Relaxed structures: Fm-3m YB12(110) on R-3c Al2O3(01-12)

2 cells of YB12(110) on 3 of Al2O3(01-12), with [1-10] along [01-1-1]; the film is strained by −3.4% and −4.9% in the plane and +1.0% along its normal. The learned potential PET-MAD placed the film on the substrate, for up to three pairs of terminations. DFT then relaxed up to 6 Å on each side of the interface, with the rest of the substrate held and the rest of the film rigid, and the same atoms of each slab alone.

The interface (60 Al, 96 B, 90 O and 8 Y atoms), relaxed in r2SCAN+rVV10:
254
Lattice="0 5.1145 0 -14.2472 0 0 0 0 40.96" pbc="T T F"
O -11.106 1.017 6.693
O -6.357 1.017 6.693
O -1.608 1.017 6.693
O -10.264 3.575 6.695
O -5.515 3.575 6.695
O -0.766 3.575 6.695
Al -9.633 0.123 7.102
Al -4.884 0.123 7.102
Al -0.135 0.123 7.102
Al -11.737 2.68 7.102
Al -6.988 2.68 7.102
Al -2.239 2.68 7.102
O -13.317 1.597 7.608
O -8.568 1.597 7.608
O -3.819 1.597 7.608
O -12.803 4.154 7.608
O -8.053 4.154 7.608
O -3.304 4.154 7.608
Al -11.89 0.474 8.383
Al -7.141 0.474 8.383
Al -2.392 0.474 8.383
Al -14.229 3.032 8.384
Al -9.48 3.032 8.384
Al -4.731 3.032 8.384
O -11.137 2.291 8.833
O -6.388 2.291 8.833
O -1.639 2.291 8.833
O -10.233 4.849 8.833
O -5.484 4.849 8.833
O -0.735 4.849 8.833
O -12.609 0.562 10.109
O -7.86 0.562 10.109
O -3.111 0.562 10.109
O -13.511 3.118 10.11
O -8.762 3.118 10.11
O -4.013 3.118 10.11
Al -11.872 2.348 10.495
Al -7.122 2.348 10.495
Al -2.373 2.348 10.495
Al -9.499 4.905 10.496
Al -4.75 4.905 10.496
Al -0.001 4.905 10.496
O -10.418 1.233 11.203
O -5.669 1.233 11.203
O -0.92 1.233 11.203
O -10.953 3.791 11.203
O -6.203 3.791 11.203
O -1.454 3.791 11.203
Al -11.873 0.119 11.911
Al -7.124 0.119 11.911
Al -2.374 0.119 11.911
Al -9.498 2.676 11.911
Al -4.749 2.676 11.911
Al 0 2.676 11.911
O -12.6 1.909 12.266
O -7.851 1.909 12.266
O -3.102 1.909 12.266
O -13.52 4.466 12.266
O -8.771 4.466 12.266
O -4.022 4.466 12.266
O -11.145 0.206 13.612
O -6.396 0.206 13.612
O -1.647 0.206 13.612
O -10.225 2.763 13.612
O -5.476 2.763 13.612
O -0.727 2.763 13.612
Al -11.873 1.996 13.967
Al -7.124 1.996 13.967
Al -2.374 1.996 13.967
Al -9.498 4.553 13.967
Al -4.749 4.553 13.967
Al 0 4.553 13.967
O -13.327 0.881 14.675
O -8.578 0.881 14.675
O -3.829 0.881 14.675
O -12.793 3.438 14.675
O -8.044 3.438 14.675
O -3.295 3.438 14.675
Al -9.498 2.323 15.383
Al -4.749 2.323 15.383
Al 0 2.323 15.383
Al -11.873 4.881 15.383
Al -7.124 4.881 15.383
Al -2.374 4.881 15.383
O -11.145 1.556 15.738
O -6.396 1.556 15.738
O -1.647 1.556 15.738
O -10.225 4.114 15.738
O -5.476 4.114 15.738
O -0.727 4.114 15.738
O -13.52 2.411 17.084
O -8.771 2.411 17.084
O -4.022 2.411 17.084
O -12.6 4.968 17.084
O -7.851 4.968 17.084
O -3.102 4.968 17.084
Al -11.873 1.643 17.439
Al -7.124 1.643 17.439
Al -2.374 1.643 17.439
Al -9.498 4.201 17.439
Al -4.749 4.201 17.439
Al 0 4.201 17.439
O -5.676 0.523 18.129
O -0.914 0.524 18.149
O -6.209 3.084 18.141
O -1.455 3.091 18.146
O -10.417 0.534 18.154
O -10.951 3.093 18.159
Al -4.745 1.951 18.849
Al -7.128 4.52 18.843
Al -14.245 1.963 18.853
Al -9.507 1.984 18.862
Al -11.865 4.545 18.883
Al -2.374 4.532 18.867
O -12.585 1.223 19.223
O -7.876 1.198 19.208
O -3.088 1.197 19.219
O -13.497 3.747 19.218
O -8.777 3.766 19.224
O -4.023 3.758 19.217
O -5.478 1.978 20.504
O -0.722 2.072 20.536
O -6.411 4.633 20.54
O -10.224 2.086 20.59
O -1.614 4.624 20.583
O -11.129 4.659 20.597
Al -11.863 1.33 20.934
Al -7.102 1.274 20.862
Al -2.34 1.34 20.918
Al -14.236 3.76 20.905
Al -4.782 3.809 20.917
Al -9.524 3.856 20.93
O -13.317 0.125 21.535
O -8.06 2.7 21.614
O -3.287 2.744 21.609
O -8.522 0.116 21.699
O -3.805 0.162 21.665
O -12.855 2.715 21.774
Al -2.405 4.222 22.242
Al -7.071 4.109 22.327
Al -9.405 1.603 22.371
Al -4.698 1.657 22.47
O -5.544 3.274 22.496
Al -11.991 4.299 22.48
Al -14.091 1.434 22.572
O -1.604 0.826 22.743
O -11.079 0.902 22.767
O -0.942 3.272 22.777
O -10.401 3.414 22.777
O -6.256 0.653 22.898
B -1.888 1.225 24.216
B -1.19 3.2 24.223
B -10.921 3.295 24.189
B -10.756 1.312 24.302
B -13.377 0.418 24.377
B -6.267 0.364 24.355
B -8.94 1.425 24.432
B -3.65 1.445 24.408
B -8.348 2.922 24.476
B -4.138 2.999 24.49
B -12.388 4.088 24.834
B -7.228 4.076 24.928
B -5.267 4.066 25.037
B -2.588 2.61 25.085
B -0.081 4.085 25.066
B -0.547 0.662 25.243
B -11.985 0.658 25.309
B -7.665 0.673 25.285
B -4.88 0.668 25.3
B -9.875 2.587 25.275
B -13.37 1.508 25.885
B -6.273 1.507 25.865
B -13.304 3.156 25.969
B -6.285 3.154 26.008
Y -9.83 4.986 26.228
Y -2.692 4.972 26.197
B -2.637 2.513 26.922
B -12.205 4.13 26.911
B -7.438 4.132 26.918
B -5.11 4.117 26.913
B -0.231 4.098 26.915
B -12.154 0.745 27.01
B -0.36 0.741 26.968
B -7.463 0.752 26.997
B -5.071 0.756 27.002
B -9.857 2.481 26.991
B -3.863 1.585 27.847
B -3.915 3.319 27.832
B -11.023 1.588 27.905
B -8.623 1.593 27.881
B -1.506 1.57 27.869
B -11.054 3.333 27.883
B -8.607 3.329 27.854
B -1.423 3.313 27.865
B -6.257 5.04 27.9
B -13.38 5.055 27.888
B -9.813 0.724 28.816
B -2.695 0.711 28.81
Y -13.373 2.438 28.785
Y -6.257 2.443 28.778
B -9.816 4.184 28.806
B -2.685 4.17 28.782
B -13.376 5.009 29.625
B -6.253 5.009 29.625
B -11.062 1.587 29.659
B -8.567 1.587 29.656
B -3.938 1.587 29.659
B -1.444 1.587 29.656
B -11.058 3.324 29.66
B -8.57 3.324 29.661
B -3.935 3.324 29.66
B -1.447 3.324 29.661
B -9.815 2.451 30.509
B -2.691 2.451 30.509
B -12.235 0.79 30.575
B -7.392 0.791 30.573
B -5.111 0.79 30.575
B -0.269 0.791 30.573
B -12.23 4.12 30.578
B -7.397 4.119 30.577
B -5.107 4.12 30.578
B -0.273 4.119 30.577
Y -9.813 5.01 31.393
Y -2.689 5.01 31.393
B -13.375 1.606 31.643
B -6.252 1.606 31.643
B -13.374 3.301 31.637
B -6.25 3.301 31.637
B -9.814 2.452 32.169
B -2.691 2.452 32.169
B -12.052 0.76 32.416
B -7.574 0.76 32.414
B -4.928 0.76 32.416
B -0.45 0.76 32.414
B -12.054 4.147 32.417
B -7.572 4.147 32.416
B -4.93 4.147 32.417
B -0.448 4.147 32.416
B -13.376 5.016 33.149
B -6.252 5.016 33.149
B -10.807 1.577 33.278
B -8.818 1.579 33.275
B -3.683 1.577 33.278
B -1.695 1.579 33.275
B -10.806 3.326 33.278
B -8.817 3.327 33.276
B -3.683 3.326 33.278
B -1.693 3.327 33.276
Y -13.382 2.454 34.003
Y -6.259 2.454 34.003
B -9.809 0.681 34.331
B -2.685 0.681 34.331
B -9.811 4.226 34.331
B -2.688 4.226 34.331

The strained slab of Fm-3m YB12(110) alone (96 B and 8 Y atoms), relaxed in r2SCAN+rVV10:
104
Lattice="0 5.1145 0 -14.2472 0 0 0 0 23.04" pbc="T T F"
B -10.657 3.392 6.482
B -8.977 3.392 6.483
B -3.533 3.392 6.482
B -1.853 3.392 6.482
B -11.213 1.875 6.627
B -8.42 1.875 6.628
B -4.089 1.875 6.627
B -1.297 1.875 6.628
B -13.378 4.63 6.765
B -6.255 4.63 6.765
B -12.337 0.832 7.167
B -7.296 0.832 7.167
B -5.213 0.832 7.167
B -0.172 0.832 7.167
B -11.938 4.161 7.297
B -7.695 4.161 7.298
B -4.814 4.161 7.297
B -0.572 4.161 7.298
B -9.817 2.259 7.517
B -2.693 2.259 7.517
B -13.378 3.4 7.989
B -6.255 3.4 7.989
B -13.378 1.764 8.122
B -6.255 1.764 8.123
Y -9.817 5.041 8.271
Y -2.693 5.041 8.271
B -12.307 0.855 9.14
B -7.327 0.854 9.139
B -5.183 0.855 9.14
B -0.203 0.854 9.139
B -12.122 4.209 9.093
B -7.512 4.208 9.093
B -4.998 4.209 9.093
B -0.388 4.208 9.093
B -9.817 2.318 9.218
B -2.693 2.318 9.218
B -10.973 3.369 10.027
B -8.661 3.368 10.027
B -3.849 3.369 10.027
B -1.537 3.368 10.027
B -13.379 4.926 10.028
B -6.255 4.926 10.028
B -11.127 1.63 10.082
B -8.507 1.629 10.08
B -4.004 1.63 10.082
B -1.383 1.63 10.08
B -9.817 0.794 10.901
B -2.694 0.794 10.901
Y -13.379 2.49 10.956
Y -6.255 2.49 10.956
B -9.817 4.243 10.968
B -2.693 4.243 10.968
B -11.064 1.607 11.838
B -8.57 1.607 11.835
B -3.94 1.607 11.838
B -1.446 1.607 11.835
B -11.061 3.343 11.839
B -8.573 3.344 11.84
B -3.937 3.343 11.839
B -1.449 3.344 11.84
B -13.379 5.028 11.805
B -6.255 5.028 11.805
B -9.818 2.47 12.689
B -2.694 2.47 12.689
B -12.237 0.81 12.754
B -7.395 0.811 12.753
B -5.114 0.81 12.754
B -0.271 0.811 12.753
B -12.233 4.139 12.757
B -7.399 4.139 12.756
B -5.109 4.139 12.757
B -0.276 4.139 12.756
Y -9.815 5.03 13.573
Y -2.692 5.03 13.573
B -13.378 1.625 13.822
B -6.254 1.625 13.822
B -13.376 3.321 13.816
B -6.253 3.321 13.816
B -9.817 2.472 14.348
B -2.693 2.472 14.348
B -12.054 0.78 14.596
B -7.576 0.779 14.593
B -4.931 0.78 14.596
B -0.453 0.779 14.593
B -12.056 4.167 14.596
B -7.574 4.167 14.595
B -4.933 4.167 14.596
B -0.451 4.167 14.595
B -13.378 5.036 15.328
B -6.255 5.036 15.328
B -10.81 1.597 15.458
B -8.821 1.599 15.454
B -3.686 1.597 15.458
B -1.697 1.599 15.454
B -10.809 3.346 15.457
B -8.819 3.346 15.456
B -3.685 3.346 15.457
B -1.696 3.346 15.456
Y -13.385 2.474 16.182
Y -6.261 2.474 16.182
B -9.812 0.701 16.511
B -2.688 0.701 16.511
B -9.814 4.246 16.511
B -2.69 4.246 16.511

The interface (60 Al, 96 B, 90 O and 8 Y atoms), relaxed in r2SCAN+rVV10:
254
Lattice="0 5.1145 0 -14.2472 0 0 0 0 40.96" pbc="T T F"
O -11.106 1.017 6.701
O -6.357 1.017 6.701
O -1.608 1.017 6.701
O -10.264 3.575 6.702
O -5.515 3.575 6.702
O -0.766 3.575 6.702
Al -9.633 0.123 7.109
Al -4.884 0.123 7.109
Al -0.135 0.123 7.109
Al -11.737 2.68 7.109
Al -6.988 2.68 7.109
Al -2.239 2.68 7.109
O -13.317 1.597 7.615
O -8.568 1.597 7.615
O -3.819 1.597 7.615
O -12.803 4.154 7.615
O -8.053 4.154 7.615
O -3.304 4.154 7.615
Al -11.89 0.474 8.39
Al -7.141 0.474 8.39
Al -2.392 0.474 8.39
Al -14.229 3.032 8.391
Al -9.48 3.032 8.391
Al -4.731 3.032 8.391
O -11.137 2.291 8.84
O -6.388 2.291 8.84
O -1.639 2.291 8.84
O -10.233 4.849 8.841
O -5.484 4.849 8.841
O -0.735 4.849 8.841
O -12.609 0.562 10.116
O -7.86 0.562 10.116
O -3.111 0.562 10.116
O -13.511 3.118 10.117
O -8.762 3.118 10.117
O -4.013 3.118 10.117
Al -11.872 2.348 10.502
Al -7.122 2.348 10.502
Al -2.373 2.348 10.502
Al -9.499 4.905 10.504
Al -4.75 4.905 10.504
Al -0.001 4.905 10.504
O -10.418 1.233 11.21
O -5.669 1.233 11.21
O -0.92 1.233 11.21
O -10.953 3.791 11.21
O -6.203 3.791 11.21
O -1.454 3.791 11.21
Al -11.873 0.119 11.918
Al -7.124 0.119 11.918
Al -2.374 0.119 11.918
Al -9.498 2.676 11.918
Al -4.749 2.676 11.918
Al 0 2.676 11.918
O -12.6 1.909 12.274
O -7.851 1.909 12.274
O -3.102 1.909 12.274
O -13.52 4.466 12.274
O -8.771 4.466 12.274
O -4.022 4.466 12.274
O -11.145 0.206 13.619
O -6.396 0.206 13.619
O -1.647 0.206 13.619
O -10.225 2.763 13.619
O -5.476 2.763 13.619
O -0.727 2.763 13.619
Al -11.873 1.996 13.974
Al -7.124 1.996 13.974
Al -2.374 1.996 13.974
Al -9.498 4.553 13.974
Al -4.749 4.553 13.974
Al 0 4.553 13.974
O -13.327 0.881 14.682
O -8.578 0.881 14.682
O -3.829 0.881 14.682
O -12.793 3.438 14.682
O -8.044 3.438 14.682
O -3.295 3.438 14.682
Al -9.498 2.323 15.39
Al -4.749 2.323 15.39
Al 0 2.323 15.39
Al -11.873 4.881 15.39
Al -7.124 4.881 15.39
Al -2.374 4.881 15.39
O -11.145 1.556 15.745
O -6.396 1.556 15.745
O -1.647 1.556 15.745
O -10.225 4.114 15.745
O -5.476 4.114 15.745
O -0.727 4.114 15.745
O -13.52 2.411 17.091
O -8.771 2.411 17.091
O -4.022 2.411 17.091
O -12.6 4.968 17.091
O -7.851 4.968 17.091
O -3.102 4.968 17.091
Al -11.873 1.643 17.446
Al -7.124 1.643 17.446
Al -2.374 1.643 17.446
Al -9.498 4.201 17.446
Al -4.749 4.201 17.446
Al 0 4.201 17.446
O -10.406 0.532 18.149
O -0.919 0.536 18.115
O -1.459 3.081 18.12
O -5.678 0.52 18.159
O -10.944 3.087 18.155
O -6.211 3.084 18.163
Al -4.752 1.955 18.846
Al -2.368 4.519 18.785
Al -14.218 1.96 18.855
Al -9.521 1.975 18.903
Al -11.866 4.536 18.879
Al -7.147 4.531 18.879
O -12.584 1.201 19.248
O -3.106 1.195 19.218
O -13.507 3.758 19.219
O -4.026 3.753 19.217
O -7.87 1.196 19.278
O -8.765 3.762 19.28
O -1.586 4.589 20.404
O -5.498 2.02 20.536
O -0.697 2.035 20.516
O -11.153 4.61 20.548
O -10.196 2.052 20.602
O -6.44 4.604 20.591
Al -2.277 1.273 20.88
Al -4.811 3.822 20.879
Al -11.837 1.257 21.011
Al -7.176 1.288 20.991
Al -14.169 3.785 20.953
Al -9.558 3.841 20.988
O -3.819 0.077 21.626
O -3.311 2.653 21.61
O -12.794 2.725 21.697
O -13.329 0.141 21.765
O -8.036 2.705 21.822
O -8.54 0.143 21.918
Al -2.295 4.109 21.942
Al -4.704 1.588 22.233
Al -7.058 4.169 22.415
Al -0.06 1.624 22.546
Al -11.898 4.198 22.485
O -1.679 0.677 22.594
Al -9.585 1.741 22.592
O -5.476 3.33 22.606
O -0.894 3.311 22.618
O -11.061 0.737 22.703
O -6.239 0.737 22.713
O -10.274 3.412 22.694
B -5.955 1.288 24.122
B -5.624 2.917 24.091
B -12.975 2.93 24.448
B -13.191 1.399 24.472
Y -9.488 4.61 24.48
Y -2.123 4.728 24.663
B -6.883 3.794 25.226
B -11.874 3.902 25.315
B -4.872 0.419 25.378
B -6.762 0.456 25.401
B -9.383 1.886 25.361
B -4.808 3.791 25.354
B -13.992 0.356 25.488
B -12.06 0.493 25.501
B -14.041 3.757 25.522
B -2.295 2.083 25.59
B -8.137 2.976 26.134
B -10.632 2.999 26.156
B -3.638 1.249 26.259
B -0.987 1.24 26.336
B -10.762 1.299 26.257
B -8.028 1.276 26.253
B -1.015 2.947 26.339
B -3.613 2.964 26.268
B -5.865 4.611 26.448
B -12.948 4.616 26.534
B -9.396 0.442 26.908
B -9.387 3.875 26.986
B -2.315 0.382 27.055
B -2.322 3.811 27.084
Y -12.98 2.112 27.242
Y -5.85 2.098 27.261
B -10.565 2.997 28.023
B -8.24 2.993 28.024
B -10.509 1.2 28.089
B -8.294 1.202 28.08
B -3.454 1.201 28.119
B -1.164 1.195 28.137
B -3.493 2.977 28.109
B -1.136 2.986 28.142
B -5.864 4.661 28.145
B -12.965 4.666 28.2
B -14.236 0.403 29.027
B -11.692 0.4 29.024
B -7.12 0.395 29.012
B -4.612 0.393 29.019
B -9.405 2.139 29.013
B -2.311 2.118 29.042
B -11.736 3.761 29.018
B -7.078 3.764 29.009
B -4.647 3.769 29.034
B -14.207 3.774 29.051
B -12.977 1.247 29.932
B -5.853 1.247 29.932
B -12.98 2.878 29.929
B -5.856 2.878 29.929
Y -9.418 4.618 29.932
Y -2.294 4.618 29.932
B -11.671 0.376 30.8
B -7.162 0.376 30.792
B -4.547 0.376 30.8
B -0.038 0.376 30.792
B -9.421 2.167 30.778
B -2.297 2.167 30.778
B -14.162 3.753 30.847
B -11.798 3.755 30.843
B -7.038 3.753 30.847
B -4.674 3.755 30.843
B -10.429 1.153 31.703
B -8.401 1.156 31.683
B -3.305 1.153 31.703
B -1.277 1.156 31.683
B -12.982 4.779 31.653
B -5.858 4.779 31.653
B -10.625 2.929 31.765
B -8.208 2.922 31.765
B -3.502 2.929 31.765
B -1.084 2.922 31.765
Y -12.982 2.058 32.525
Y -5.858 2.058 32.525
B -9.395 0.236 32.83
B -2.272 0.236 32.83
B -9.414 3.703 32.932
B -2.29 3.703 32.932
B -12.995 4.851 33.376
B -5.871 4.851 33.376
B -10.846 2.924 33.565
B -7.992 2.914 33.57
B -3.722 2.924 33.565
B -0.869 2.914 33.57
B -10.367 1.196 33.905
B -3.243 1.196 33.905
B -8.493 1.197 33.965
B -1.369 1.197 33.965
B -7.389 0.028 34.193
B -0.266 0.028 34.193
B -11.491 0.056 34.188
B -4.367 0.056 34.188
B -9.425 2.543 34.266
B -2.302 2.543 34.266
B -13.807 3.679 34.343
B -12.158 3.691 34.344
B -6.683 3.679 34.343
B -5.035 3.691 34.344

The strained slab of Fm-3m YB12(110) alone (96 B and 8 Y atoms), relaxed in r2SCAN+rVV10:
104
Lattice="0 5.1145 0 -14.2472 0 0 0 0 23.04" pbc="T T F"
B -13 1.317 6.512
B -5.877 1.318 6.512
B -12.995 2.867 6.517
B -5.871 2.867 6.517
Y -9.439 4.649 6.771
Y -2.315 4.65 6.771
B -14.009 0.409 7.557
B -11.987 0.411 7.559
B -6.886 0.409 7.557
B -4.864 0.411 7.559
B -13.982 3.779 7.573
B -12.013 3.781 7.571
B -6.858 3.78 7.573
B -4.889 3.782 7.571
B -9.436 2.157 7.669
B -2.312 2.158 7.669
B -10.733 1.235 8.411
B -8.139 1.234 8.41
B -3.61 1.235 8.411
B -1.016 1.235 8.41
B -10.771 2.943 8.427
B -8.101 2.942 8.428
B -3.647 2.943 8.427
B -0.978 2.943 8.428
B -12.998 4.668 8.671
B -5.874 4.668 8.671
B -9.436 0.35 9.162
B -2.313 0.351 9.162
B -9.436 3.776 9.172
B -2.313 3.776 9.173
Y -12.998 2.082 9.396
Y -5.874 2.082 9.396
B -10.545 1.174 10.267
B -8.328 1.175 10.267
B -3.422 1.174 10.267
B -1.204 1.175 10.267
B -10.621 2.969 10.251
B -8.253 2.97 10.254
B -3.498 2.969 10.251
B -1.129 2.97 10.254
B -12.998 4.688 10.34
B -5.874 4.688 10.34
B -11.72 0.386 11.191
B -7.151 0.387 11.187
B -4.596 0.386 11.191
B -0.027 0.387 11.187
B -9.438 2.129 11.194
B -2.315 2.129 11.194
B -14.214 3.755 11.194
B -11.784 3.754 11.191
B -7.09 3.755 11.194
B -4.66 3.754 11.191
B -12.995 1.228 12.095
B -5.872 1.228 12.095
B -12.999 2.859 12.092
B -5.875 2.859 12.092
Y -9.437 4.599 12.095
Y -2.313 4.599 12.095
B -9.44 2.148 12.941
B -2.316 2.148 12.941
B -11.689 0.357 12.963
B -7.181 0.357 12.955
B -4.566 0.357 12.963
B -0.057 0.357 12.955
B -14.181 3.734 13.01
B -11.816 3.736 13.006
B -7.057 3.734 13.01
B -4.693 3.736 13.006
B -8.42 1.137 13.846
B -1.296 1.137 13.846
B -13.001 4.76 13.816
B -5.877 4.76 13.816
B -10.448 1.133 13.865
B -3.324 1.133 13.865
B -10.644 2.91 13.927
B -8.227 2.903 13.928
B -3.521 2.91 13.927
B -1.103 2.903 13.928
Y -13.001 2.039 14.688
Y -5.877 2.039 14.688
B -9.414 0.217 14.993
B -2.291 0.217 14.993
B -9.433 3.684 15.095
B -2.309 3.684 15.095
B -13.014 4.832 15.538
B -5.89 4.832 15.538
B -10.865 2.905 15.728
B -8.011 2.895 15.733
B -3.741 2.905 15.728
B -0.888 2.895 15.733
B -10.386 1.177 16.068
B -8.512 1.178 16.128
B -3.262 1.177 16.068
B -1.388 1.178 16.128
B -11.51 0.037 16.351
B -7.408 0.009 16.356
B -4.386 0.037 16.351
B -0.285 0.009 16.356
B -9.444 2.525 16.429
B -2.321 2.525 16.429
B -13.826 3.66 16.505
B -12.177 3.672 16.507
B -6.702 3.66 16.505
B -5.054 3.672 16.507

The interface (60 Al, 96 B, 90 O and 8 Y atoms), relaxed in r2SCAN+rVV10:
254
Lattice="0 5.1145 0 -14.2472 0 0 0 0 43.2" pbc="T T F"
O -11.106 1.017 7.261
O -6.357 1.017 7.261
O -1.608 1.017 7.261
O -10.264 3.575 7.263
O -5.515 3.575 7.263
O -0.766 3.575 7.263
Al -9.633 0.123 7.67
Al -4.884 0.123 7.67
Al -0.135 0.123 7.67
Al -11.737 2.68 7.67
Al -6.988 2.68 7.67
Al -2.239 2.68 7.67
O -13.317 1.597 8.176
O -8.568 1.597 8.176
O -3.819 1.597 8.176
O -12.803 4.154 8.176
O -8.053 4.154 8.176
O -3.304 4.154 8.176
Al -11.89 0.474 8.951
Al -7.141 0.474 8.951
Al -2.392 0.474 8.951
Al -14.229 3.032 8.952
Al -9.48 3.032 8.952
Al -4.731 3.032 8.952
O -11.137 2.291 9.4
O -6.388 2.291 9.4
O -1.639 2.291 9.4
O -10.233 4.849 9.401
O -5.484 4.849 9.401
O -0.735 4.849 9.401
O -12.609 0.562 10.677
O -7.86 0.562 10.677
O -3.111 0.562 10.677
O -13.511 3.118 10.678
O -8.762 3.118 10.678
O -4.013 3.118 10.678
Al -11.872 2.348 11.063
Al -7.122 2.348 11.063
Al -2.373 2.348 11.063
Al -9.499 4.905 11.064
Al -4.75 4.905 11.064
Al -0.001 4.905 11.064
O -10.418 1.233 11.771
O -5.669 1.233 11.771
O -0.92 1.233 11.771
O -10.953 3.791 11.771
O -6.203 3.791 11.771
O -1.454 3.791 11.771
Al -11.873 0.119 12.479
Al -7.124 0.119 12.479
Al -2.374 0.119 12.479
Al -9.498 2.676 12.479
Al -4.749 2.676 12.479
Al 0 2.676 12.479
O -12.6 1.909 12.834
O -7.851 1.909 12.834
O -3.102 1.909 12.834
O -13.52 4.466 12.834
O -8.771 4.466 12.834
O -4.022 4.466 12.834
O -11.145 0.206 14.18
O -6.396 0.206 14.18
O -1.647 0.206 14.18
O -10.225 2.763 14.18
O -5.476 2.763 14.18
O -0.727 2.763 14.18
Al -11.873 1.996 14.535
Al -7.124 1.996 14.535
Al -2.374 1.996 14.535
Al -9.498 4.553 14.535
Al -4.749 4.553 14.535
Al 0 4.553 14.535
O -13.327 0.881 15.243
O -8.578 0.881 15.243
O -3.829 0.881 15.243
O -12.793 3.438 15.243
O -8.044 3.438 15.243
O -3.295 3.438 15.243
Al -9.498 2.323 15.951
Al -4.749 2.323 15.951
Al 0 2.323 15.951
Al -11.873 4.881 15.951
Al -7.124 4.881 15.951
Al -2.374 4.881 15.951
O -11.145 1.556 16.306
O -6.396 1.556 16.306
O -1.647 1.556 16.306
O -10.225 4.114 16.306
O -5.476 4.114 16.306
O -0.727 4.114 16.306
O -13.52 2.411 17.651
O -8.771 2.411 17.651
O -4.022 2.411 17.651
O -12.6 4.968 17.651
O -7.851 4.968 17.651
O -3.102 4.968 17.651
Al -11.873 1.643 18.007
Al -7.124 1.643 18.007
Al -2.374 1.643 18.007
Al -9.498 4.201 18.007
Al -4.749 4.201 18.007
Al 0 4.201 18.007
O -10.42 0.536 18.712
O -5.669 0.517 18.702
O -0.921 0.529 18.704
O -10.959 3.099 18.718
O -6.198 3.07 18.698
O -1.457 3.081 18.715
Al -4.724 1.943 19.407
Al -9.499 1.975 19.406
Al -0.028 1.974 19.445
Al -11.907 4.542 19.43
Al -7.108 4.507 19.394
Al -2.361 4.528 19.443
O -12.618 1.225 19.786
O -7.846 1.202 19.791
O -3.109 1.172 19.825
O -3.997 3.725 19.793
O -13.537 3.767 19.821
O -8.771 3.775 19.774
O -6.35 4.498 21.047
O -5.438 1.986 21.1
O -0.743 2 21.136
O -10.221 2.098 21.086
O -1.659 4.6 21.124
O -11.198 4.696 21.123
Al -9.591 3.898 21.423
Al -7.092 1.3 21.458
Al -11.881 1.358 21.468
Al -4.662 3.723 21.496
Al -0.073 3.841 21.545
Al -2.357 1.172 21.582
O -8.615 0.152 22.2
O -8.066 2.74 22.211
O -13.324 0.22 22.315
O -12.796 2.748 22.264
O -3.807 0.004 22.357
O -3.353 2.594 22.352
Al -7.105 4.211 22.703
Al -4.83 1.408 22.912
Al -9.405 1.693 22.864
Al -0.049 1.675 22.948
Al -11.992 4.261 22.983
O -6.454 0.702 23.09
O -10.324 3.468 23.115
O -11.035 0.985 23.228
O -0.716 3.322 23.22
O -5.71 3.185 23.252
Al -2.321 4.049 23.268
O -1.585 0.761 23.397
B -10.945 1.466 24.601
B -10.571 3.386 24.564
B -5.455 3.029 24.67
B -3.81 2.679 25.046
B -4.709 1.257 25.227
B -11.864 4.227 25.221
B -9.67 2.325 25.373
B -12.104 0.746 25.549
B -2.763 3.711 25.525
B -4.509 4.382 25.506
Y -2.014 0.962 25.669
B -13.293 1.911 25.816
B -6.115 1.931 25.885
B -13.313 3.599 25.956
B -6.115 3.754 25.988
Y -9.359 0.007 26.206
B -12.04 4.566 26.985
B -14.175 1.187 27.146
B -6.975 1.246 27.128
B -4.819 1.159 27.063
B -14.115 4.453 27.148
B -12.281 1.301 27.183
B -9.56 2.528 27.155
B -2.405 3.307 27.223
B -5.019 4.421 27.218
B -6.987 4.519 27.164
B -3.573 1.952 27.942
B -10.786 3.756 27.944
B -8.191 1.985 28.047
B -1.241 1.986 27.97
B -8.285 3.701 28.019
B -10.967 2.047 28.056
B -1.035 3.692 28.134
B -13.137 0.265 28.189
B -5.948 0.333 28.162
B -3.806 3.639 28.16
B -9.574 1.18 28.707
B -2.43 4.512 28.739
B -2.419 1.057 28.819
B -9.552 4.615 28.805
Y -6 2.842 29.044
Y -13.125 2.844 29.063
B -10.749 1.96 29.842
B -8.365 1.966 29.83
B -3.616 1.967 29.787
B -1.245 1.958 29.809
B -10.757 3.732 29.784
B -8.371 3.752 29.825
B -13.119 0.285 29.862
B -5.984 0.308 29.858
B -3.619 3.725 29.879
B -1.234 3.73 29.866
B -9.551 2.849 30.748
B -2.427 2.849 30.748
B -11.955 1.181 30.766
B -7.154 1.181 30.766
B -4.831 1.181 30.766
B -0.031 1.181 30.766
B -11.959 4.512 30.76
B -7.151 4.515 30.764
B -4.835 4.512 30.76
B -0.028 4.515 30.764
Y -9.553 0.293 31.582
Y -2.43 0.293 31.582
B -13.117 2.015 31.806
B -5.994 2.015 31.806
B -13.118 3.673 31.795
B -5.994 3.673 31.795
B -9.554 2.857 32.407
B -2.431 2.857 32.407
B -11.811 4.541 32.547
B -4.687 4.541 32.547
B -11.789 1.159 32.557
B -7.296 1.155 32.578
B -4.666 1.159 32.557
B -0.172 1.155 32.578
B -7.275 4.549 32.586
B -0.152 4.549 32.586
B -13.066 0.319 33.377
B -5.942 0.319 33.377
B -8.56 1.948 33.447
B -1.436 1.948 33.447
B -10.58 1.975 33.436
B -3.457 1.975 33.436
B -10.592 3.75 33.437
B -8.545 3.767 33.439
B -3.469 3.75 33.437
B -1.422 3.767 33.439
Y -13.058 2.836 34.349
Y -5.934 2.836 34.349
B -9.723 4.6 34.596
B -2.599 4.6 34.596
B -9.689 1.151 34.686
B -2.565 1.151 34.686
B -13.374 0.215 35.003
B -6.25 0.215 35.003
B -8.395 3.792 35.309
B -1.272 3.792 35.309
B -8.497 2.135 35.36
B -1.373 2.135 35.36
B -7.604 0.904 35.862
B -0.48 0.904 35.862
B -14.223 4.559 36.058
B -7.099 4.559 36.058
